Relaxed point defects in Mg4TiN4 (Cmcm)

Each is one defect in a periodic cell, named by the atoms that it adds and removes. Nearby atoms may have rearranged, and its site needn't be the most stable one. Unless it was free, the lattice is the bulk crystal's, which may come from another functional.

N in place of one Mg atom (Mg31N33Ti8, charge +1), loosely relaxed in r2SCAN:
72
Lattice="0 7.8864 -6.5734 0 7.8864 6.5734 8.4398 0 -6.5734" pbc="T T T"
N 8.435 6.263 -9.988
Mg 7.172 7.936 -9.917
Mg 7.326 10.066 -8.28
N 6.692 11.989 -8.291
Ti 8.353 12.998 -8.266
N 6.763 4.259 -8.25
Mg 5.6 6.152 -8.232
N 6.01 8.3 -8.228
Ti 4.323 9.214 -8.163
N 2.576 8.029 -7.803
N 1.948 7.649 -6.668
N 7.886 13.935 -6.658
Mg 5.58 3.882 -6.609
N 4.294 5.538 -6.63
N 8.393 6.278 -6.582
N 4.092 10.23 -6.569
Mg 5.597 11.729 -6.599
Mg 7.159 7.945 -6.544
N 2.51 7.667 -5.434
Mg 0.997 5.716 -5.321
Ti 4.3 6.599 -5.048
Mg 2.692 9.793 -5.009
Mg 5.374 1.75 -4.926
Ti 8.412 2.77 -4.926
N 6.621 3.597 -4.886
Mg 7.099 5.673 -4.92
N 5.938 7.586 -4.938
Mg 5.332 9.591 -4.896
Ti 8.416 10.527 -4.929
N 6.641 11.35 -4.884
Mg 6.938 13.508 -4.828
N 4.08 5.58 -3.482
Mg 2.671 4.047 -3.374
Mg 1.411 7.766 -3.354
Mg 5.409 3.982 -3.257
N 8.382 6.262 -3.28
Mg 7.097 7.903 -3.262
N 0.19 9.479 -3.342
N 4.049 10.183 -3.306
Mg 2.823 11.876 -3.309
N 3.982 2.298 -3.225
Mg 5.494 11.738 -3.231
N 4.267 13.455 -3.248
Ti 0.026 5.249 -1.677
Mg 3.202 6.132 -1.692
N 2.593 8.088 -1.705
Mg 1.458 10.025 -1.667
Mg 7.264 10.115 -1.653
N 1.738 4.36 -1.618
N 6.016 8.331 -1.575
Ti 4.242 9.138 -1.631
N 1.715 12.18 -1.604
Mg 2.992 13.859 -1.621
Mg 1.365 2.289 -1.51
Mg 5.929 6.274 -1.083
Mg 1.407 7.812 -0.053
N 0.062 1.826 0.02
Mg 2.88 4.093 0.034
N 4.338 5.564 0.044
N 0.13 9.486 -0.024
N 4.109 10.189 0.02
Mg 2.877 11.816 0.043
Mg 7.414 8.017 0.122
N 1.665 3.775 1.636
N 1.569 11.599 1.565
Mg 1.207 5.766 1.662
Ti 4.226 6.653 1.685
N 2.48 7.542 1.723
N 5.901 7.633 1.658
Mg 2.754 9.631 1.668
Mg 1.332 7.832 3.425
N 0.166 9.505 3.356

N in place of one Mg atom (Mg31N33Ti8, charge +3), loosely relaxed in r2SCAN:
72
Lattice="0 7.8864 -6.5734 0 7.8864 6.5734 8.4398 0 -6.5734" pbc="T T T"
Mg 7.114 7.995 -9.835
N 6.699 4.297 -8.253
Ti 8.426 5.218 -8.187
Mg 5.514 6.139 -8.197
N 5.918 8.235 -8.186
Ti 4.263 9.157 -8.151
Mg 7.208 10.191 -8.157
N 2.361 7.995 -7.792
N 1.819 7.425 -6.666
Mg 5.556 3.928 -6.57
N 4.191 5.542 -6.613
Mg 7.137 7.898 -6.573
N 4.239 10.256 -6.605
N 8.232 1.761 -6.515
Mg 5.593 11.927 -6.51
N 2.365 7.614 -5.408
Mg 2.828 9.71 -5.113
Mg 5.531 1.728 -4.995
Mg 7.177 5.672 -4.957
Ti 4.265 6.566 -5.008
Mg 5.457 9.603 -4.966
Ti 8.379 2.741 -4.917
N 6.646 3.676 -4.871
Mg 1.156 5.595 -4.875
N 5.92 7.517 -4.949
Ti 8.429 10.522 -4.883
N 6.702 11.474 -4.856
N 5.987 15.385 -4.919
Mg 6.85 13.479 -4.341
Mg 1.303 7.933 -3.374
N 4.109 10.101 -3.377
Mg 2.817 11.765 -3.38
Mg 2.78 3.885 -3.267
Mg 5.485 3.965 -3.252
N 4.087 5.585 -3.348
N 0.021 6.312 -3.295
Mg 7.1 7.881 -3.292
N 4.251 13.4 -3.309
N 4.141 2.262 -3.23
N 0.006 9.558 -3.25
Mg 5.432 11.673 -3.204
Ti 0.075 13.138 -1.792
Mg 2.838 6.127 -1.691
N 2.494 8.163 -1.712
Ti 4.197 9.101 -1.67
Mg 1.311 10.034 -1.652
N 1.691 12.118 -1.703
Mg 2.95 13.837 -1.712
N 1.656 4.257 -1.633
N 6.761 4.429 -1.602
Mg 5.422 6.198 -1.646
N 5.951 8.183 -1.625
Mg 7.091 10.068 -1.634
Mg 1.141 2.231 -1.415
N 0.767 14.489 -0.188
Mg 2.892 4.005 -0.048
N 4.167 5.604 -0.039
N 0.017 6.284 0.005
Mg 1.376 7.894 0.004
Mg 7.235 7.9 0.049
N 0.017 9.509 0.015
N 4.19 10.188 -0.025
Mg 2.843 11.792 0.005
N 1.687 3.646 1.552
Mg 1.325 5.711 1.583
Ti 4.22 6.621 1.615
Mg 2.923 9.631 1.637
N 1.662 11.502 1.628
N 2.53 7.592 1.711
N 0.056 6.257 3.214
Mg 1.342 7.893 3.352
N 0.044 9.48 3.379

N in place of one Mg atom (Mg31N33Ti8, charge -1, atomic moments summing to 1.4 μB), loosely relaxed in r2SCAN:
72
Lattice="0 7.8864 -6.5734 0 7.8864 6.5734 8.4398 0 -6.5734" pbc="T T T"
N 8.346 6.336 -9.854
Mg 7.085 7.986 -9.866
Mg 5.598 6.143 -8.264
Ti 4.25 9.179 -8.256
N 6.799 4.276 -8.218
N 2.533 8.187 -8.2
N 5.948 8.22 -8.222
Mg 7.18 10.106 -8.202
N 6.797 12.16 -8.227
N 4.337 10.298 -6.735
Mg 5.605 3.935 -6.613
N 4.299 5.552 -6.624
N 8.41 6.341 -6.571
Mg 1.294 7.914 -6.629
N 8.337 14.22 -6.594
Mg 7.058 7.977 -6.535
Mg 5.685 11.808 -6.524
N 2.24 7.026 -4.952
Mg 5.502 1.827 -4.933
N 6.736 3.647 -4.935
Mg 0.932 5.444 -4.938
Mg 7.218 5.673 -4.935
Ti 4.354 6.467 -4.934
N 5.887 7.534 -4.935
N 2.952 8.099 -4.917
Mg 4.6 9.357 -4.932
Ti 8.434 10.568 -4.936
N 6.961 11.762 -4.935
Mg 6.973 13.783 -4.936
Mg 2.913 11.775 -3.379
N 4.226 2.353 -3.329
Mg 5.602 3.935 -3.258
Mg 2.903 3.979 -3.295
N 8.411 6.341 -3.3
Mg 1.306 7.918 -3.253
Mg 7.059 7.976 -3.334
N 0.029 9.551 -3.275
Mg 5.684 11.811 -3.346
N 4.307 13.463 -3.327
N 4.297 5.553 -3.246
N 4.338 10.301 -3.13
N 2.533 8.187 -1.669
N 5.945 8.22 -1.65
Mg 1.31 10.141 -1.669
Mg 7.179 10.107 -1.672
N 1.758 12.213 -1.664
Ti 0.019 13.15 -1.668
Mg 3.01 14.022 -1.713
Mg 1.31 2.255 -1.628
N 1.759 4.326 -1.631
Ti 0.022 5.267 -1.631
Mg 3.011 6.136 -1.581
Mg 5.6 6.142 -1.605
Ti 4.25 9.18 -1.612
N 0.026 1.665 -0.025
N 4.309 5.576 0.031
Mg 1.327 7.933 -0.038
Mg 7.079 7.988 -0.005
N 0.01 9.543 -0.039
N 4.228 10.238 0.036
Mg 2.906 11.864 -0.003
Mg 2.914 3.887 0.082
Ti 0.066 2.739 1.637
N 1.604 3.843 1.638
Mg 1.287 5.817 1.637
Ti 4.216 6.674 1.639
N 2.487 7.604 1.638
N 5.894 7.69 1.64
Mg 2.941 9.659 1.639
N 1.737 11.474 1.638
Mg 1.329 7.932 3.314
N 0.012 9.542 3.314

N in place of one Mg atom (Mg31N33Ti8, charge -3), loosely relaxed in r2SCAN:
72
Lattice="0 7.8864 -6.5734 0 7.8864 6.5734 8.4398 0 -6.5734" pbc="T T T"
Mg 7.191 7.838 -9.86
N 8.41 9.548 -9.816
N 6.688 4.489 -8.288
Mg 5.171 6.207 -8.284
N 2.768 8.062 -8.257
Ti 4.314 9.133 -8.308
Ti 8.423 5.338 -8.223
N 5.988 8.148 -8.235
Mg 7.134 10.051 -8.216
N 6.698 12.12 -8.148
N 7.703 2.065 -6.624
Mg 5.659 4.048 -6.566
N 4.09 5.47 -6.578
N 8.406 9.508 -6.571
N 4.138 10.108 -6.579
Mg 7.068 7.889 -6.529
Mg 5.549 11.694 -6.462
Mg 2.421 8.692 -6.366
Mg 5.894 1.754 -5.187
N 6.926 11.689 -4.96
Mg 7.409 13.638 -5.034
N 6.132 15.368 -5.025
N 6.735 3.807 -4.858
Mg 1.532 5.719 -4.937
Mg 7.375 5.69 -4.887
N 5.968 7.408 -4.887
Ti 4.341 6.39 -4.848
N 2.92 7.604 -4.793
Mg 4.622 9.139 -4.75
N 0.239 6.345 -3.351
Mg 1.483 8.057 -3.434
Mg 5.659 11.977 -3.439
N 4.195 13.411 -3.445
N 4.344 2.301 -3.321
Mg 5.575 3.934 -3.274
Mg 7.121 7.84 -3.269
Mg 2.951 11.731 -3.276
Mg 2.853 3.807 -3.179
N 4.145 5.439 -3.162
N 8.362 9.511 -3.207
N 4.561 10.271 -3.023
Mg 6.698 10.137 -1.91
Ti 0.016 12.996 -1.666
N 1.623 4.246 -1.59
Mg 2.83 6.104 -1.632
N 5.934 8.031 -1.62
N 2.5 8.247 -1.632
Ti 4.268 9.068 -1.557
Mg 1.231 10.03 -1.634
N 1.715 12.003 -1.638
Mg 0.811 2.395 -1.509
Mg 5.448 6.038 -1.536
Mg 2.443 14.018 -1.179
Mg 7.478 7.866 -0.125
N 0.312 14.027 -0.083
N 4.147 5.482 0.015
N 0.099 6.34 0.028
Mg 1.368 7.957 0.049
N 4.393 10.178 0.026
Mg 2.933 11.664 -0.024
Mg 2.797 3.838 0.092
N 0.574 1.379 0.283
Ti 4.326 6.611 1.591
Ti 0.087 2.762 1.683
N 1.636 3.835 1.735
Mg 1.497 5.832 1.75
N 2.601 7.653 1.652
Mg 3.192 9.605 1.664
Ti 0.013 10.564 1.655
N 1.792 11.417 1.666
N 0.136 6.318 3.343
Mg 1.441 7.993 3.367

N in place of one Mg atom (Mg31N33Ti8, charge -5), loosely relaxed in r2SCAN:
72
Lattice="0 7.8864 -6.5734 0 7.8864 6.5734 8.4398 0 -6.5734" pbc="T T T"
Mg 7.245 7.855 -9.786
N 8.266 9.657 -9.795
N 6.731 4.686 -8.397
N 2.826 8.007 -8.292
Ti 4.344 9.113 -8.304
Mg 5.332 6.222 -8.174
N 6.038 8.164 -8.167
Mg 7.102 10.069 -8.152
N 6.672 12.119 -8.074
N 7.207 2.214 -6.78
Mg 5.847 3.855 -6.675
N 4.147 5.434 -6.618
Mg 7.166 7.896 -6.479
N 4.188 10.027 -6.539
Mg 2.61 8.439 -6.368
Mg 5.582 11.626 -6.366
N 0.907 9.122 -5.834
Mg 5.794 1.758 -5.19
Mg 1.548 5.736 -5.113
Mg 7.402 13.654 -5.015
Mg 7.446 5.676 -4.886
Ti 4.484 6.232 -4.87
N 6.045 7.354 -4.873
N 6.956 11.682 -4.864
N 6.123 15.351 -4.901
N 6.681 3.883 -4.824
N 3.059 7.437 -4.676
Mg 4.689 9.055 -4.688
Mg 1.346 8.411 -3.929
Mg 5.589 12.098 -3.442
N 4.331 2.284 -3.305
N 0.467 6.422 -3.348
Mg 2.904 11.667 -3.333
N 4.082 13.465 -3.256
Mg 5.582 3.915 -3.216
Mg 7.101 7.727 -3.157
N 8.359 9.452 -3.19
Mg 2.782 3.771 -3.08
N 4.133 5.357 -3.133
N 4.619 10.328 -3.047
Mg 2.618 6.62 -2.67
Mg 6.685 10.178 -2.147
N 2.439 8.441 -1.824
Ti 0.084 5.331 -1.652
Mg 1.167 10.068 -1.675
N 5.753 7.933 -1.641
N 1.711 12.019 -1.635
Ti 0.004 13.035 -1.615
Mg 2.749 13.866 -1.643
N 1.513 4.054 -1.534
Ti 4.238 9.122 -1.549
Mg 5.226 5.977 -1.391
Mg 0.619 2.248 -1.133
Mg 1.477 7.942 -0.072
N 0.188 14.07 -0.054
N 0.162 6.355 0.026
Mg 7.551 8.06 0.016
N 0.007 9.523 0.024
Mg 2.93 11.678 -0.017
Mg 2.778 3.802 0.1
N 4.226 10.139 0.072
N 4.235 5.338 0.318
Ti 0.002 2.75 1.595
N 2.597 7.671 1.637
N 1.554 3.88 1.727
Mg 1.522 5.866 1.687
Ti 4.314 6.613 1.707
Mg 3.114 9.638 1.697
Ti 0.035 10.547 1.708
N 1.78 11.45 1.695
N 0.181 6.31 3.371
Mg 1.428 8.009 3.383

N in place of one Mg atom (Mg31N33Ti8, charge +2, atomic moments summing to 0.7 μB), loosely relaxed in r2SCAN:
72
Lattice="0 7.8864 -6.5734 0 7.8864 6.5734 8.4398 0 -6.5734" pbc="T T T"
Mg 7.115 7.975 -9.831
N 8.434 9.546 -9.83
N 6.693 4.299 -8.255
Ti 8.427 5.208 -8.194
Mg 5.49 6.141 -8.207
N 5.916 8.226 -8.188
Mg 7.199 10.186 -8.163
Ti 4.24 9.145 -8.145
N 2.379 8.045 -7.827
N 1.787 7.48 -6.668
Mg 5.559 3.93 -6.566
N 4.194 5.528 -6.607
Mg 7.128 7.891 -6.574
N 4.238 10.255 -6.596
N 8.22 1.788 -6.513
Mg 5.584 11.919 -6.515
N 2.371 7.595 -5.369
Mg 2.819 9.689 -5.11
Mg 5.551 1.716 -5.009
Ti 4.247 6.56 -5.006
Mg 5.446 9.598 -4.956
Ti 8.379 2.748 -4.914
N 6.647 3.686 -4.867
Mg 1.187 5.628 -4.938
Mg 7.177 5.68 -4.943
N 5.917 7.521 -4.944
Ti 8.43 10.526 -4.888
N 6.698 11.475 -4.86
N 6.001 15.378 -4.933
Mg 6.888 13.482 -4.389
Mg 1.312 7.923 -3.405
N 4.116 10.111 -3.363
Mg 2.821 11.777 -3.368
Mg 2.772 3.886 -3.27
N 4.089 5.577 -3.336
N 0.036 6.294 -3.305
Mg 7.106 7.881 -3.288
N 4.228 13.41 -3.299
N 4.144 2.262 -3.23
Mg 5.485 3.963 -3.246
Mg 5.433 11.691 -3.213
Ti 0.094 13.157 -1.754
Mg 2.84 6.12 -1.693
N 2.487 8.159 -1.718
Ti 4.195 9.099 -1.667
Mg 1.299 10.032 -1.67
N 1.697 12.099 -1.702
Mg 2.912 13.88 -1.654
N 1.652 4.236 -1.628
N 6.76 4.427 -1.59
Mg 5.431 6.195 -1.627
N 5.949 8.188 -1.624
Mg 7.094 10.072 -1.636
Mg 1.167 2.178 -1.407
N 0.703 14.495 -0.222
Mg 2.886 3.997 -0.041
N 4.159 5.601 -0.029
N 0.018 6.278 0.002
Mg 1.372 7.892 0.002
Mg 7.308 7.877 0.037
N 0.012 9.505 0.011
N 4.198 10.184 -0.021
Mg 2.845 11.782 -0.008
N 1.69 3.649 1.563
Mg 1.324 5.717 1.595
Ti 4.223 6.624 1.625
Mg 2.936 9.633 1.644
N 1.663 11.505 1.621
N 2.531 7.598 1.705
N 0.064 6.261 3.221
Mg 1.354 7.9 3.366
N 0.037 9.486 3.367

N in place of one Mg atom (Mg31N33Ti8, charge -2, atomic moments summing to 0.7 μB), loosely relaxed in r2SCAN:
72
Lattice="0 7.8864 -6.5734 0 7.8864 6.5734 8.4398 0 -6.5734" pbc="T T T"
Mg 7.108 8.004 -9.873
N 8.307 6.337 -9.839
Mg 5.647 6.146 -8.261
Ti 4.249 9.192 -8.252
N 6.816 4.246 -8.222
N 2.539 8.18 -8.196
N 5.954 8.249 -8.24
Mg 7.223 10.104 -8.224
N 6.814 12.131 -8.225
N 4.342 5.551 -6.66
N 4.316 10.305 -6.725
Mg 5.606 3.934 -6.622
N 8.363 6.347 -6.572
N 8.302 14.223 -6.607
Mg 1.374 7.91 -6.524
Mg 7.021 8.012 -6.519
Mg 5.702 11.784 -6.523
Mg 5.477 1.844 -4.934
N 6.738 3.638 -4.935
Mg 0.85 5.413 -4.939
Mg 7.116 5.726 -4.936
Ti 4.265 6.489 -4.935
N 2.281 6.796 -4.944
N 5.874 7.581 -4.935
N 2.901 8.033 -4.93
Mg 4.517 9.282 -4.933
Ti 8.438 10.55 -4.936
N 6.992 11.778 -4.936
Mg 6.91 13.795 -4.936
Mg 7.022 8.011 -3.352
Mg 2.92 11.801 -3.379
N 4.201 2.358 -3.332
Mg 2.903 4.017 -3.312
N 8.363 6.346 -3.3
Mg 1.378 7.91 -3.348
N 0.063 9.55 -3.286
Mg 5.702 11.784 -3.348
N 4.346 13.468 -3.337
Mg 5.603 3.935 -3.25
N 4.339 5.553 -3.211
N 4.316 10.306 -3.143
N 2.54 8.18 -1.674
Mg 1.355 10.128 -1.679
N 1.765 12.231 -1.664
Ti 0.014 13.158 -1.667
Mg 3.05 14.029 -1.696
Mg 1.355 2.242 -1.618
N 1.766 4.344 -1.631
Ti 0.017 5.272 -1.631
Mg 3.05 6.143 -1.598
Mg 5.648 6.147 -1.608
N 5.954 8.249 -1.632
Ti 4.249 9.193 -1.616
Mg 7.224 10.104 -1.649
Mg 1.31 7.912 -0.061
N 0.027 9.54 -0.051
N 0.062 1.664 -0.012
N 4.346 5.583 0.041
Mg 7.105 8.006 0.002
N 4.203 10.244 0.037
Mg 2.906 11.902 0.014
Mg 2.92 3.914 0.085
Ti 0.082 2.751 1.638
N 1.615 3.866 1.639
Mg 1.216 5.818 1.638
Ti 4.211 6.682 1.64
N 2.463 7.589 1.638
N 5.884 7.722 1.64
Mg 2.91 9.658 1.638
N 1.723 11.46 1.638
Mg 1.311 7.91 3.337
N 0.028 9.539 3.326

N in place of one Mg atom (Mg31N33Ti8, charge -4, atomic moments summing to 0.7 μB), loosely relaxed in r2SCAN:
72
Lattice="0 7.8864 -6.5734 0 7.8864 6.5734 8.4398 0 -6.5734" pbc="T T T"
Mg 7.229 7.837 -9.776
N 8.258 9.65 -9.816
N 6.724 4.587 -8.338
N 2.804 8.03 -8.313
Ti 4.342 9.112 -8.316
Mg 5.337 6.199 -8.172
N 6.026 8.149 -8.17
Mg 7.096 10.071 -8.16
N 6.674 12.122 -8.086
N 7.359 2.178 -6.67
Mg 5.768 3.913 -6.613
N 4.134 5.45 -6.601
N 8.437 9.515 -6.552
N 4.18 10.038 -6.56
Mg 7.147 7.902 -6.481
Mg 2.578 8.457 -6.397
Mg 5.595 11.638 -6.375
N 0.816 9.128 -5.924
Mg 5.821 1.759 -5.081
Mg 1.536 5.704 -5.126
Mg 7.397 13.649 -5.005
Ti 8.436 2.804 -4.947
Mg 7.421 5.712 -4.882
Ti 4.443 6.287 -4.868
N 6.021 7.38 -4.866
N 6.964 11.679 -4.866
N 6.119 15.352 -4.897
N 6.699 3.894 -4.824
N 3.004 7.485 -4.69
Mg 4.683 9.092 -4.709
Mg 1.283 8.385 -3.965
Mg 5.607 12.068 -3.431
N 4.367 2.289 -3.323
N 0.436 6.41 -3.342
Mg 2.925 11.658 -3.319
Mg 5.583 3.948 -3.218
Mg 7.106 7.752 -3.165
N 8.361 9.466 -3.165
N 4.102 13.449 -3.246
Mg 2.804 3.775 -3.104
N 4.128 5.392 -3.145
N 4.63 10.305 -3.033
Mg 2.575 6.614 -2.654
Mg 6.698 10.182 -2.08
N 2.458 8.435 -1.786
Mg 1.167 10.054 -1.68
Mg 2.743 13.878 -1.653
Ti 0.073 5.309 -1.639
N 5.824 7.962 -1.592
N 1.712 12.011 -1.642
Ti 0.003 13.032 -1.62
N 1.538 4.08 -1.549
Ti 4.255 9.116 -1.541
Mg 5.228 5.998 -1.397
Mg 0.704 2.242 -1.227
Mg 1.462 7.928 -0.06
N 0.178 14.055 -0.053
N 0.142 6.341 0.026
Mg 7.438 7.968 -0.037
Mg 2.935 11.672 -0.033
Mg 2.806 3.831 0.082
N 4.326 10.17 0.065
N 4.251 5.349 0.31
N 2.604 7.662 1.63
N 1.592 3.844 1.723
Mg 1.515 5.842 1.696
Ti 4.32 6.602 1.712
Mg 3.145 9.628 1.675
Ti 0.035 10.541 1.704
N 1.797 11.426 1.68
N 0.175 6.309 3.357
Mg 1.422 8.006 3.355

N in place of one Ti atom (Mg32N33Ti7, charge +1), loosely relaxed in r2SCAN:
72
Lattice="0 7.8864 -6.5734 0 7.8864 6.5734 8.4398 0 -6.5734" pbc="T T T"
N 8.231 9.499 -10.336
N 8.25 6.313 -9.854
Mg 6.903 7.866 -9.938
Mg 7.461 10.08 -8.335
N 6.868 12.016 -8.288
N 6.869 4.129 -8.157
N 2.515 8.174 -8.166
N 6.012 8.337 -8.22
Ti 4.246 9.146 -8.173
Mg 5.786 6.095 -8.122
Mg 5.629 11.751 -6.686
Mg 5.605 3.72 -6.61
N 8.247 6.281 -6.577
Mg 1.26 7.917 -6.566
N 4.166 10.229 -6.623
N 8.248 14.201 -6.594
N 4.514 5.561 -6.489
Mg 7.11 8.056 -6.544
N 8.226 1.615 -6.11
Mg 5.029 1.539 -4.932
N 7.752 2.067 -4.935
N 6.65 2.915 -4.933
Mg 1.04 5.764 -4.94
Mg 6.912 5.898 -4.938
Ti 4.244 6.721 -4.936
N 2.438 7.501 -4.938
N 5.886 7.767 -4.937
Mg 5.3 9.709 -4.935
Mg 2.665 9.839 -4.934
Ti 8.409 10.62 -4.936
N 6.681 11.445 -4.935
Mg 6.896 13.56 -4.937
Mg 2.955 4.197 -3.453
N 4.512 5.563 -3.382
N 3.908 2.351 -3.266
Mg 5.602 3.723 -3.26
N 8.248 6.279 -3.298
Mg 1.263 7.911 -3.308
Mg 7.109 8.055 -3.329
Mg 2.943 11.958 -3.268
N 4.164 10.23 -3.248
Mg 5.628 11.753 -3.185
N 4.444 13.468 -3.186
Mg 1.808 2.325 -2.135
N 1.832 4.441 -1.746
Ti 0.043 5.219 -1.651
Mg 5.786 6.096 -1.748
Mg 3.174 6.206 -1.688
N 2.516 8.174 -1.709
N 6.012 8.334 -1.653
Ti 4.248 9.146 -1.699
N 1.831 12.327 -1.553
Ti 0.042 13.106 -1.649
Mg 3.172 14.093 -1.607
Mg 7.462 10.08 -1.539
Mg 1.803 10.212 -1.178
N 4.444 5.58 -0.111
Mg 1.345 7.734 -0.061
Mg 2.943 4.068 -0.031
N 0.197 9.529 -0.018
N 3.915 10.235 -0.031
Mg 6.9 7.869 0.067
Mg 2.958 12.077 0.15
N 1.972 3.836 1.637
Mg 1.05 5.534 1.635
Ti 4.135 6.498 1.638
N 2.464 7.495 1.636
N 5.731 7.556 1.638
Mg 2.555 9.657 1.632
N 1.605 11.666 1.636
Mg 1.345 7.734 3.333
N 0.195 9.527 3.291

N in place of one Ti atom (Mg32N33Ti7, charge +3, atomic moments summing to 1.5 μB), loosely relaxed in r2SCAN:
72
Lattice="0 7.8864 -6.5734 0 7.8864 6.5734 8.4398 0 -6.5734" pbc="T T T"
N 8.433 6.358 -9.863
Mg 7.064 7.92 -9.908
N 6.74 4.271 -8.277
Mg 5.519 6.151 -8.248
N 2.492 8.243 -8.207
N 5.961 8.262 -8.228
Ti 4.218 9.176 -8.22
N 6.739 12.156 -8.161
Ti 8.437 13.124 -8.191
Mg 7.09 10.132 -8.028
Mg 5.631 3.902 -6.634
N 4.327 5.543 -6.579
N 8.437 6.236 -6.564
Mg 7.107 7.862 -6.576
N 4.171 10.225 -6.553
N 8.433 14.24 -6.572
Mg 1.381 7.902 -6.536
Mg 5.49 11.861 -6.534
Mg 5.499 1.674 -4.938
N 7.097 3.355 -4.942
Mg 1.271 5.699 -4.931
Mg 7.18 5.703 -4.931
Ti 4.283 6.608 -4.933
N 2.549 7.51 -4.933
N 5.95 7.591 -4.931
Mg 2.921 9.557 -4.938
Mg 5.487 9.627 -4.933
N 6.735 11.505 -4.932
Mg 7.151 13.591 -4.93
N 0.018 9.631 -3.747
N 4.259 2.335 -3.315
Mg 2.949 3.976 -3.331
N 4.328 5.541 -3.289
N 8.435 6.237 -3.297
Mg 1.382 7.905 -3.331
Mg 7.106 7.867 -3.286
N 4.166 10.223 -3.317
Mg 5.49 11.855 -3.327
N 4.122 13.427 -3.291
Mg 5.634 3.898 -3.232
Mg 2.804 11.793 -3.233
Mg 1.365 2.242 -1.812
Mg 7.099 10.13 -1.811
N 1.706 4.278 -1.705
Ti 0 5.238 -1.671
Mg 2.941 6.147 -1.676
N 2.488 8.245 -1.658
Mg 5.519 6.151 -1.621
N 5.957 8.26 -1.636
Ti 4.217 9.175 -1.65
N 1.704 12.163 -1.585
Mg 2.941 14.033 -1.619
Mg 1.372 10.129 -1.456
Mg 2.808 3.91 -0.058
N 4.123 5.544 -0.002
Mg 1.339 7.853 -0.008
Mg 7.065 7.916 0.042
N 0.009 9.487 -0.026
N 4.255 10.224 0.018
Mg 2.948 11.866 0.043
N 0.019 1.746 0.414
N 0.015 2.588 1.623
N 1.325 3.369 1.635
Mg 1.245 5.71 1.644
Ti 4.166 6.611 1.641
N 5.888 7.527 1.641
N 2.488 7.58 1.642
Mg 2.932 9.627 1.64
Ti 0.005 10.561 1.646
N 1.702 11.513 1.642
Mg 1.339 7.857 3.293
N 0.01 9.49 3.317

N in place of one Ti atom (Mg32N33Ti7, charge -1), loosely relaxed in r2SCAN:
72
Lattice="0 7.8864 -6.5734 0 7.8864 6.5734 8.4398 0 -6.5734" pbc="T T T"
Mg 7.152 7.973 -9.96
N 6.708 4.34 -8.283
Mg 5.452 6.22 -8.311
N 2.557 8.161 -8.279
N 6.006 8.28 -8.291
Ti 8.411 5.243 -8.208
Ti 4.197 9.163 -8.221
Mg 7.18 10.16 -8.214
N 6.667 12.174 -8.188
Ti 8.416 13.081 -8.201
Mg 5.502 4.038 -6.65
N 4.146 5.622 -6.676
Mg 1.362 7.932 -6.615
Mg 7.106 7.86 -6.604
Mg 5.469 11.818 -6.555
N 4.168 10.184 -6.51
Mg 5.68 1.911 -5.08
N 2.549 7.549 -4.96
N 5.924 7.55 -4.954
N 6.733 11.532 -4.977
Mg 7.184 13.595 -4.958
N 6.353 3.806 -4.935
Mg 7.159 5.59 -4.919
Mg 1.309 5.737 -4.948
Ti 4.244 6.559 -4.942
Mg 2.999 9.538 -4.858
Mg 5.551 9.615 -4.932
N 1.687 11.263 -4.68
N 0.47 10.631 -4.445
N 8.394 9.486 -3.413
N 0.411 9.744 -3.397
Mg 2.802 3.963 -3.269
Mg 5.436 3.978 -3.259
N 0.038 6.367 -3.296
Mg 7.081 7.842 -3.282
Mg 1.476 7.869 -3.279
N 4.311 10.177 -3.279
Mg 5.583 11.841 -3.338
N 4.173 13.417 -3.318
N 4.117 2.349 -3.226
N 4.085 5.595 -3.214
Mg 2.961 11.739 -3.154
Mg 1.24 2.163 -1.737
N 5.882 8.117 -1.653
Mg 7.151 10.111 -1.651
Mg 2.869 14.01 -1.68
N 1.631 4.237 -1.624
Mg 2.855 6.087 -1.564
Mg 5.409 6.121 -1.622
N 2.524 8.163 -1.595
Ti 4.239 9.102 -1.636
N 1.692 12.129 -1.621
Mg 1.422 10.066 -1.523
N 0.009 1.488 -0.316
Mg 7.154 7.884 -0.072
N 0.01 9.495 -0.086
N 4.171 10.223 -0.05
Mg 2.731 3.815 0.039
N 4.088 5.493 0.047
N 0.041 6.249 0.045
Mg 1.344 7.873 0.039
Mg 2.872 11.868 0.03
N 0.037 14.115 0.011
Ti 4.21 6.626 1.635
N 5.936 7.587 1.598
Ti 0.003 10.573 1.581
N 1.688 11.539 1.639
Mg 1.289 5.648 1.704
N 2.519 7.576 1.657
Mg 3.023 9.627 1.665
N 0.026 6.248 3.289
Mg 1.319 7.887 3.271
